Relaxed structures: P6/mmm TaB2(10-12) on P63/mmc Zr2InN(10-10)

5 cells of TaB2(10-12) on 2 of Zr2InN(10-10), with [10-1-1] along [1-210]; the film is strained by +4.6% and −3.5% in the plane and +0.4% along its normal. The learned potential PET-MAD placed the film on the substrate, for up to three pairs of terminations. DFT then relaxed up to 6 Å on each side of the interface, with the rest of the substrate held and the rest of the film rigid, and the same atoms of each slab alone.

The interface (80 B, 20 In, 20 N, 40 Ta and 40 Zr atoms), relaxed in r2SCAN+rVV10:
200
Lattice="6.5708 0 0 0 14.8756 0 0 0 40.32" pbc="T T F"
In 0.006 11.155 7.005
In 3.291 11.155 7.005
Zr 1.646 8.702 8.142
Zr 4.931 8.702 8.142
Zr 1.65 13.606 8.143
Zr 4.935 13.606 8.143
N 0.004 7.457 8.883
N 3.289 7.457 8.883
N 0.003 14.852 8.88
N 3.289 14.852 8.88
Zr 1.641 1.17 9.868
Zr 4.927 1.17 9.868
Zr 1.645 6.266 9.875
Zr 4.93 6.266 9.875
In 1.64 11.156 9.885
In 4.926 11.156 9.885
In 0.005 3.719 10.596
In 3.29 3.719 10.596
Zr 3.284 8.705 10.883
Zr 6.57 8.705 10.883
Zr 0.002 13.608 10.883
Zr 3.287 13.608 10.883
N 1.644 0.037 11.775
N 4.929 0.037 11.775
N 1.644 7.406 11.777
N 4.929 7.406 11.777
Zr 3.283 1.272 12.721
Zr 6.569 1.272 12.721
Zr 0.002 6.164 12.722
Zr 3.287 6.164 12.722
In 3.278 11.157 12.757
In 6.563 11.157 12.757
In 1.643 3.719 13.658
In 4.928 3.719 13.658
Zr 1.643 8.688 13.658
Zr 4.928 8.688 13.658
Zr 1.643 13.625 13.658
Zr 4.928 13.625 13.658
N 0 0 14.606
N 3.285 0 14.606
N 0 7.438 14.606
N 3.285 7.438 14.606
Zr 1.643 1.251 15.555
Zr 4.928 1.251 15.555
Zr 1.643 6.187 15.555
Zr 4.928 6.187 15.555
In 1.643 11.157 15.555
In 4.928 11.157 15.555
In 0.015 3.719 16.216
In 3.275 3.719 16.36
Zr 0.003 8.727 16.47
Zr 3.283 8.715 16.488
Zr 0.003 13.585 16.47
Zr 3.283 13.598 16.487
N 1.661 7.551 17.469
N 4.917 7.553 17.47
N 1.66 14.762 17.468
N 4.917 14.76 17.469
Zr 0.005 1.142 18.299
Zr 0.005 6.295 18.299
Zr 3.288 1.221 18.395
Zr 3.288 6.217 18.395
In 3.283 11.156 18.447
In 6.567 11.156 18.473
In 1.491 3.719 18.806
In 5.099 3.719 18.751
Zr 1.651 8.78 19.418
Zr 4.909 8.77 19.387
Zr 1.651 13.532 19.416
Zr 4.909 13.542 19.386
N 6.561 7.563 20.17
N 6.562 14.748 20.169
N 3.29 7.617 20.401
N 3.29 14.694 20.4
In 3.348 3.717 20.827
Zr 1.61 1.079 21.072
Zr 1.61 6.356 21.072
Zr 5.022 1.032 21.197
Zr 5.022 6.403 21.196
In 0.048 3.717 21.489
Ta 3.252 8.208 22.858
B 5.089 9.643 22.947
Ta 3.306 11.154 22.898
B 5.089 12.665 22.945
Ta 3.252 14.101 22.858
Ta 3.185 2.282 23.187
Ta 3.184 5.15 23.187
B 5.633 11.154 23.234
B 5.601 8.12 23.267
B 5.6 14.188 23.267
B 5.548 2.258 23.365
B 5.548 5.174 23.364
B 4.812 0.743 23.722
B 4.812 6.69 23.722
B 4.83 3.716 23.852
Ta 0.652 0.751 24.227
Ta 0.651 6.681 24.227
Ta 0.619 9.652 24.19
Ta 0.62 12.656 24.19
Ta 0.641 3.716 24.383
B 3.09 9.68 24.684
B 3.091 12.628 24.684
B 3.146 0.705 24.756
B 3.146 6.727 24.755
B 3.131 3.716 24.89
B 2.338 8.197 25.103
B 2.314 11.154 25.08
B 2.338 14.11 25.103
B 2.338 2.204 25.257
B 2.338 5.228 25.257
Ta 4.808 8.201 25.63
Ta 4.799 11.154 25.588
Ta 4.808 14.107 25.631
Ta 4.825 2.203 25.707
Ta 4.825 5.23 25.707
B 0.743 2.215 26.144
B 0.743 5.217 26.144
B 0.742 8.186 26.074
B 0.732 11.154 26.05
B 0.742 14.121 26.074
B 6.526 9.675 26.502
B 6.526 12.633 26.501
B 6.536 0.722 26.551
B 6.533 3.716 26.6
B 6.536 6.711 26.551
Ta 2.435 9.671 27.015
Ta 2.435 12.636 27.015
Ta 2.435 0.718 27.059
Ta 2.453 3.716 27.099
Ta 2.435 6.714 27.059
B 4.953 0.715 27.528
B 4.954 6.717 27.528
B 4.944 9.683 27.492
B 4.944 12.625 27.492
B 4.957 3.716 27.555
B 4.173 2.216 27.989
B 4.173 5.216 27.989
B 4.164 8.198 27.968
B 4.167 11.154 27.957
B 4.164 14.11 27.968
Ta 0.094 2.229 28.457
Ta 0.094 5.204 28.457
Ta 0.094 8.179 28.457
Ta 0.094 11.154 28.457
Ta 0.094 14.129 28.457
B 2.598 2.228 28.913
B 2.598 5.204 28.913
B 2.598 8.179 28.913
B 2.598 11.154 28.913
B 2.598 14.129 28.913
B 1.799 0.741 29.363
B 1.799 3.716 29.363
B 1.799 6.691 29.363
B 1.799 9.666 29.363
B 1.799 12.641 29.363
Ta 4.268 0.741 29.88
Ta 4.268 3.716 29.88
Ta 4.268 6.691 29.88
Ta 4.268 9.666 29.88
Ta 4.268 12.642 29.88
B 0.18 0.741 30.308
B 0.18 3.716 30.308
B 0.18 6.691 30.308
B 0.18 9.666 30.308
B 0.18 12.642 30.308
B 5.926 2.228 30.76
B 5.926 5.203 30.76
B 5.926 8.178 30.76
B 5.926 11.153 30.76
B 5.926 14.129 30.76
Ta 1.908 2.228 31.206
Ta 1.908 5.203 31.206
Ta 1.908 8.178 31.206
Ta 1.908 11.153 31.206
Ta 1.908 14.128 31.206
B 4.329 2.229 31.896
B 4.329 5.204 31.896
B 4.329 8.179 31.896
B 4.329 11.154 31.896
B 4.329 14.129 31.896
B 3.544 0.74 32.317
B 3.544 3.715 32.317
B 3.544 6.69 32.317
B 3.544 9.665 32.317
B 3.544 12.641 32.317
Ta 6.138 0.741 32.558
Ta 6.138 3.716 32.558
Ta 6.138 6.691 32.558
Ta 6.138 9.666 32.558
Ta 6.138 12.641 32.558
B 1.91 0.74 33.117
B 1.91 3.715 33.117
B 1.91 6.69 33.117
B 1.91 9.665 33.117
B 1.91 12.64 33.117
B 1.107 2.226 33.383
B 1.107 5.201 33.383
B 1.107 8.176 33.383
B 1.107 11.152 33.383
B 1.107 14.127 33.383

The strained slab of P6/mmm TaB2(10-12) alone (80 B and 40 Ta atoms), relaxed in r2SCAN+rVV10:
120
Lattice="6.5708 0 0 0 14.8756 0 0 0 24" pbc="T T F"
B 5.112 0.739 6.826
Ta 3.32 2.224 6.849
B 5.106 3.714 6.846
Ta 3.32 5.205 6.849
B 5.112 6.689 6.826
Ta 3.321 8.177 6.848
B 5.109 9.665 6.829
Ta 3.323 11.152 6.849
B 5.109 12.64 6.83
Ta 3.321 14.128 6.848
B 5.676 2.225 7.1
B 5.676 5.204 7.101
B 5.675 8.176 7.1
B 5.675 11.152 7.101
B 5.675 14.128 7.1
Ta 0.687 0.74 8.024
Ta 0.686 3.715 8.026
Ta 0.687 6.689 8.024
Ta 0.686 9.665 8.025
Ta 0.686 12.639 8.025
B 3.134 0.739 8.566
B 3.135 3.715 8.565
B 3.134 6.69 8.566
B 3.135 9.665 8.566
B 3.135 12.64 8.566
B 2.355 2.227 8.954
B 2.355 5.202 8.954
B 2.355 8.177 8.953
B 2.355 11.152 8.954
B 2.355 14.127 8.953
Ta 4.838 2.228 9.433
Ta 4.838 5.201 9.433
Ta 4.839 8.178 9.434
Ta 4.837 11.152 9.433
Ta 4.839 14.127 9.434
B 0.755 2.227 9.88
B 0.755 5.202 9.88
B 0.755 8.177 9.88
B 0.754 11.152 9.879
B 0.755 14.128 9.88
B 6.539 0.74 10.308
B 6.542 3.715 10.31
B 6.539 6.69 10.308
B 6.541 9.665 10.309
B 6.541 12.64 10.309
Ta 2.444 0.739 10.828
Ta 2.442 3.715 10.826
Ta 2.444 6.69 10.828
Ta 2.443 9.665 10.826
Ta 2.443 12.64 10.826
B 4.954 0.739 11.286
B 4.953 3.715 11.286
B 4.954 6.69 11.286
B 4.954 9.665 11.286
B 4.954 12.64 11.286
B 4.179 2.227 11.752
B 4.179 5.202 11.752
B 4.179 8.177 11.752
B 4.179 11.152 11.752
B 4.179 14.128 11.752
Ta 0.097 2.227 12.232
Ta 0.097 5.202 12.232
Ta 0.097 8.177 12.232
Ta 0.097 11.153 12.232
Ta 0.097 14.128 12.232
B 2.601 2.227 12.688
B 2.601 5.202 12.688
B 2.601 8.177 12.688
B 2.601 11.152 12.688
B 2.601 14.127 12.688
B 1.803 0.739 13.138
B 1.803 3.714 13.138
B 1.803 6.689 13.138
B 1.803 9.665 13.138
B 1.803 12.64 13.138
Ta 4.272 0.739 13.655
Ta 4.272 3.715 13.655
Ta 4.272 6.69 13.655
Ta 4.272 9.665 13.655
Ta 4.272 12.64 13.655
B 0.184 0.739 14.083
B 0.184 3.715 14.083
B 0.184 6.69 14.083
B 0.184 9.665 14.083
B 0.184 12.64 14.083
B 5.93 2.227 14.535
B 5.93 5.202 14.535
B 5.93 8.177 14.535
B 5.93 11.152 14.535
B 5.93 14.127 14.535
Ta 1.912 2.226 14.981
Ta 1.912 5.202 14.981
Ta 1.912 8.177 14.981
Ta 1.912 11.152 14.981
Ta 1.912 14.127 14.981
B 4.333 2.227 15.671
B 4.333 5.202 15.671
B 4.333 8.177 15.671
B 4.333 11.153 15.671
B 4.333 14.128 15.671
B 3.548 0.739 16.092
B 3.548 3.714 16.092
B 3.548 6.689 16.092
B 3.548 9.664 16.092
B 3.548 12.639 16.092
Ta 6.142 0.739 16.333
Ta 6.142 3.714 16.333
Ta 6.142 6.689 16.333
Ta 6.142 9.665 16.333
Ta 6.142 12.64 16.333
B 1.914 0.738 16.892
B 1.914 3.713 16.892
B 1.914 6.688 16.892
B 1.914 9.664 16.892
B 1.914 12.639 16.892
B 1.111 2.225 17.158
B 1.111 5.2 17.158
B 1.111 8.175 17.158
B 1.111 11.15 17.158
B 1.111 14.125 17.158

The interface (80 B, 20 In, 20 N, 40 Ta and 40 Zr atoms), relaxed in r2SCAN+rVV10:
200
Lattice="6.5708 0 0 0 14.8756 0 0 0 40.32" pbc="T T F"
In 0.006 11.155 7.061
In 3.291 11.155 7.061
Zr 1.646 8.702 8.197
Zr 4.931 8.702 8.197
Zr 1.65 13.606 8.198
Zr 4.935 13.606 8.198
N 0.004 7.457 8.938
N 3.289 7.457 8.938
N 0.003 14.852 8.935
N 3.289 14.852 8.935
Zr 1.641 1.17 9.924
Zr 4.927 1.17 9.924
Zr 1.645 6.266 9.93
Zr 4.93 6.266 9.93
In 1.64 11.156 9.94
In 4.926 11.156 9.94
In 0.005 3.719 10.651
In 3.29 3.719 10.651
Zr 3.284 8.705 10.938
Zr 6.57 8.705 10.938
Zr 0.002 13.608 10.939
Zr 3.287 13.608 10.939
N 1.644 0.037 11.831
N 4.929 0.037 11.831
N 1.644 7.406 11.832
N 4.929 7.406 11.832
Zr 3.283 1.272 12.776
Zr 6.569 1.272 12.776
Zr 0.002 6.164 12.777
Zr 3.287 6.164 12.777
In 3.278 11.157 12.812
In 6.563 11.157 12.812
In 1.643 3.719 13.713
In 4.928 3.719 13.713
Zr 1.643 8.688 13.713
Zr 4.928 8.688 13.713
Zr 1.643 13.625 13.713
Zr 4.928 13.625 13.713
N 0 0 14.662
N 3.285 0 14.662
N 0 7.438 14.662
N 3.285 7.438 14.662
Zr 1.643 1.251 15.61
Zr 4.928 1.251 15.61
Zr 1.643 6.187 15.61
Zr 4.928 6.187 15.61
In 1.643 11.157 15.61
In 4.928 11.157 15.61
In 3.379 3.719 16.349
In 6.484 3.719 16.281
Zr 0 8.711 16.557
Zr 3.291 8.708 16.558
Zr 0 13.602 16.556
Zr 3.291 13.605 16.558
N 1.661 7.479 17.523
N 4.92 7.476 17.517
N 1.66 14.833 17.522
N 4.92 14.837 17.516
Zr 0.005 1.198 18.406
Zr 3.29 1.26 18.415
Zr 0.005 6.238 18.406
Zr 3.29 6.176 18.415
In 1.571 3.719 18.584
In 0.032 11.155 18.631
In 3.279 11.155 18.613
In 5.069 3.717 19.1
Zr 1.666 8.597 19.44
Zr 4.935 8.66 19.443
Zr 4.935 13.65 19.441
Zr 1.665 13.713 19.438
N 0.04 7.447 20.329
N 3.302 7.441 20.262
N 0.039 14.862 20.327
N 3.302 14.868 20.261
In 2.953 3.715 21.023
Zr 4.994 1.32 21.076
Zr 4.995 6.112 21.075
In 0.24 3.715 21.525
Zr 1.785 0.767 21.993
Zr 1.786 6.66 21.992
B 4.325 3.713 22.933
B 4.18 9.671 22.89
B 4.18 12.63 22.89
B 4.103 0.697 23.029
B 4.103 6.728 23.029
B 3.415 2.24 23.185
B 3.415 5.185 23.185
B 3.33 8.23 23.216
B 3.38 11.15 23.183
B 3.33 14.071 23.215
Ta 5.77 8.191 23.775
Ta 5.738 11.15 23.779
Ta 5.769 14.111 23.775
Ta 5.861 2.228 23.856
Ta 5.861 5.198 23.856
B 1.722 8.211 24.02
B 1.722 14.091 24.019
B 1.771 2.234 24.086
B 1.771 5.191 24.086
B 1.748 11.15 24.051
B 1.005 0.724 24.542
B 1.005 6.702 24.542
B 0.962 9.68 24.496
B 0.962 12.621 24.496
B 1.007 3.713 24.573
Ta 3.429 3.713 25.116
Ta 3.381 9.677 25.134
Ta 3.381 12.624 25.134
Ta 3.4 0.731 25.157
Ta 3.4 6.694 25.157
B 5.96 0.727 25.595
B 5.957 3.713 25.632
B 5.96 6.699 25.595
B 5.949 9.669 25.577
B 5.949 12.632 25.576
B 5.143 8.183 26.012
B 5.131 11.15 26.014
B 5.143 14.118 26.012
B 5.145 2.217 26.059
B 5.144 5.208 26.059
Ta 1.063 2.22 26.52
Ta 1.063 5.205 26.52
Ta 1.042 8.176 26.509
Ta 1.042 11.15 26.501
Ta 1.042 14.125 26.509
B 3.537 2.223 26.997
B 3.537 5.202 26.997
B 3.534 8.179 26.987
B 3.537 11.15 26.99
B 3.534 14.122 26.987
B 2.747 3.713 27.448
B 2.734 9.666 27.437
B 2.734 12.635 27.436
B 2.737 0.733 27.458
B 2.737 6.692 27.458
Ta 5.218 0.731 27.912
Ta 5.233 3.712 27.916
Ta 5.218 6.694 27.912
Ta 5.229 9.662 27.9
Ta 5.229 12.639 27.9
B 1.162 0.738 28.398
B 1.162 3.713 28.398
B 1.162 6.688 28.398
B 1.162 9.663 28.398
B 1.162 12.638 28.398
B 0.379 2.225 28.864
B 0.379 5.2 28.864
B 0.379 8.175 28.864
B 0.379 11.15 28.864
B 0.379 14.125 28.864
Ta 2.881 2.225 29.325
Ta 2.881 5.2 29.325
Ta 2.881 8.175 29.325
Ta 2.881 11.151 29.325
Ta 2.881 14.126 29.325
B 5.368 2.225 29.81
B 5.368 5.2 29.81
B 5.368 8.175 29.81
B 5.368 11.15 29.81
B 5.368 14.126 29.81
B 4.572 0.738 30.249
B 4.572 3.713 30.249
B 4.572 6.688 30.249
B 4.572 9.663 30.249
B 4.572 12.638 30.249
Ta 0.47 0.737 30.742
Ta 0.47 3.712 30.742
Ta 0.47 6.687 30.742
Ta 0.47 9.662 30.742
Ta 0.47 12.637 30.742
B 2.968 0.738 31.175
B 2.968 3.713 31.175
B 2.968 6.688 31.175
B 2.968 9.663 31.175
B 2.968 12.638 31.175
B 2.181 2.225 31.574
B 2.181 5.2 31.574
B 2.181 8.175 31.574
B 2.181 11.15 31.574
B 2.181 14.126 31.574
Ta 4.647 2.226 32.11
Ta 4.647 5.201 32.11
Ta 4.647 8.176 32.11
Ta 4.647 11.151 32.11
Ta 4.647 14.127 32.11
B 6.214 0.736 33.036
B 6.214 3.711 33.036
B 6.214 6.686 33.036
B 6.214 9.661 33.036
B 6.214 12.636 33.036
B 0.296 2.224 33.094
B 0.296 5.199 33.094
B 0.296 8.175 33.094
B 0.296 11.15 33.094
B 0.296 14.125 33.094
Ta 2.081 0.74 33.302
Ta 2.081 3.715 33.302
Ta 2.081 6.69 33.302
Ta 2.081 9.665 33.302
Ta 2.081 12.64 33.302

The strained slab of P6/mmm TaB2(10-12) alone (80 B and 40 Ta atoms), relaxed in r2SCAN+rVV10:
120
Lattice="6.5708 0 0 0 14.8756 0 0 0 24" pbc="T T F"
B 4.216 0.737 6.811
B 4.216 3.712 6.811
B 4.216 6.687 6.811
B 4.216 9.662 6.811
B 4.216 12.638 6.811
B 3.422 2.225 7.087
B 3.422 5.2 7.087
B 3.422 8.175 7.087
B 3.422 11.15 7.087
B 3.422 14.125 7.087
Ta 5.774 2.225 7.667
Ta 5.774 5.2 7.667
Ta 5.774 8.175 7.667
Ta 5.774 11.15 7.667
Ta 5.774 14.125 7.667
B 1.785 2.225 7.933
B 1.785 5.2 7.933
B 1.785 8.175 7.933
B 1.785 11.15 7.933
B 1.785 14.125 7.933
B 1.008 0.737 8.335
B 1.008 3.712 8.335
B 1.008 6.687 8.335
B 1.008 9.662 8.335
B 1.008 12.638 8.335
Ta 3.401 0.737 9.009
Ta 3.401 3.712 9.009
Ta 3.401 6.687 9.009
Ta 3.401 9.662 9.009
Ta 3.401 12.638 9.009
B 5.97 0.737 9.443
B 5.97 3.712 9.443
B 5.97 6.687 9.443
B 5.97 9.662 9.443
B 5.97 12.637 9.443
B 5.15 2.225 9.885
B 5.15 5.2 9.885
B 5.15 8.175 9.885
B 5.15 11.15 9.885
B 5.15 14.125 9.885
Ta 1.053 2.225 10.364
Ta 1.053 5.2 10.364
Ta 1.053 8.175 10.364
Ta 1.053 11.15 10.364
Ta 1.053 14.125 10.364
B 3.551 2.225 10.857
B 3.551 5.2 10.857
B 3.551 8.175 10.857
B 3.551 11.15 10.857
B 3.551 14.125 10.857
B 2.744 0.737 11.297
B 2.744 3.712 11.297
B 2.744 6.687 11.297
B 2.744 9.662 11.297
B 2.744 12.638 11.297
Ta 5.24 0.737 11.765
Ta 5.24 3.712 11.765
Ta 5.24 6.687 11.765
Ta 5.24 9.662 11.765
Ta 5.24 12.637 11.765
B 1.17 0.737 12.252
B 1.17 3.712 12.252
B 1.17 6.688 12.252
B 1.17 9.663 12.252
B 1.17 12.638 12.252
B 0.386 2.224 12.718
B 0.386 5.199 12.718
B 0.386 8.174 12.718
B 0.386 11.149 12.718
B 0.386 14.125 12.718
Ta 2.889 2.225 13.179
Ta 2.889 5.2 13.179
Ta 2.889 8.175 13.179
Ta 2.889 11.15 13.179
Ta 2.889 14.125 13.179
B 5.375 2.224 13.664
B 5.375 5.2 13.664
B 5.375 8.175 13.664
B 5.375 11.15 13.664
B 5.375 14.125 13.664
B 4.58 0.737 14.103
B 4.58 3.712 14.103
B 4.58 6.687 14.103
B 4.58 9.662 14.103
B 4.58 12.638 14.103
Ta 0.478 0.736 14.596
Ta 0.478 3.711 14.596
Ta 0.478 6.687 14.596
Ta 0.478 9.662 14.596
Ta 0.478 12.637 14.596
B 2.975 0.737 15.029
B 2.975 3.712 15.029
B 2.975 6.687 15.029
B 2.975 9.662 15.029
B 2.975 12.638 15.029
B 2.189 2.225 15.428
B 2.189 5.2 15.428
B 2.189 8.175 15.428
B 2.189 11.15 15.428
B 2.189 14.125 15.428
Ta 4.654 2.225 15.964
Ta 4.654 5.201 15.964
Ta 4.654 8.176 15.964
Ta 4.654 11.151 15.964
Ta 4.654 14.126 15.964
B 6.221 0.735 16.89
B 0.304 2.224 16.948
B 6.221 3.71 16.89
B 0.304 5.199 16.948
B 6.221 6.686 16.89
B 0.304 8.174 16.948
B 6.221 9.661 16.89
B 0.304 11.149 16.948
B 6.221 12.636 16.89
B 0.304 14.124 16.948
Ta 2.088 0.739 17.156
Ta 2.088 3.714 17.156
Ta 2.088 6.69 17.156
Ta 2.088 9.665 17.156
Ta 2.088 12.64 17.156
